Relaxed surfaces of WP (Pnma)

Miller indices refer to the conventional cell with roughly a = 5.7 Å, b = 3.2 Å, c = 6.2 Å. A slab's termination, or an adsorbate's site, needn't be the most stable one. Unless it was free, the lattice is the bulk crystal's, which may come from another functional.

A (101) slab with O added as an adsorbate (OP24W24), relaxed in r2SCAN with the first 24 atoms held:
49
Lattice="6.5311 0 0 0 8.4533 0 0 0 26.3881" pbc="T T F"
P 0.816 7.417 6.171
P 4.082 7.417 6.171
P 0.816 2.634 6.629
P 4.082 2.634 6.629
W 2.449 0.646 6.93
W 5.715 0.646 6.93
W 0.816 5.053 7.088
W 4.082 5.053 7.088
W 2.449 3.288 8.392
W 5.715 3.288 8.392
W 0.816 7.65 8.616
W 4.082 7.65 8.616
P 2.449 5.718 8.707
P 5.715 5.718 8.707
P 2.449 0.907 9.322
P 5.715 0.907 9.322
P 0.816 2.987 10.329
P 4.082 2.987 10.329
P 0.816 6.586 10.912
P 4.082 6.586 10.912
W 2.449 4.689 11.096
W 5.715 4.689 11.096
W 0.816 0.578 11.211
W 4.082 0.578 11.211
W 2.458 7.204 12.679
W 5.706 7.204 12.679
W 0.816 3.088 12.794
W 4.082 3.074 12.787
P 2.447 1.195 12.985
P 5.717 1.195 12.985
P 2.459 4.796 13.556
P 5.704 4.796 13.556
P 0.816 6.885 14.549
P 4.082 6.858 14.549
P 0.816 2.051 15.14
P 4.082 2.043 15.195
W 2.447 0.137 15.291
W 5.717 0.137 15.291
W 0.816 4.489 15.41
W 4.082 4.424 15.455
W 4.082 7.002 16.926
W 0.816 7.055 16.944
W 2.322 2.629 16.953
W 5.842 2.629 16.953
P 2.449 5.075 17.19
P 5.715 5.075 17.19
P 2.505 0.185 17.755
P 5.659 0.185 17.755
O 0.816 2.583 18.183
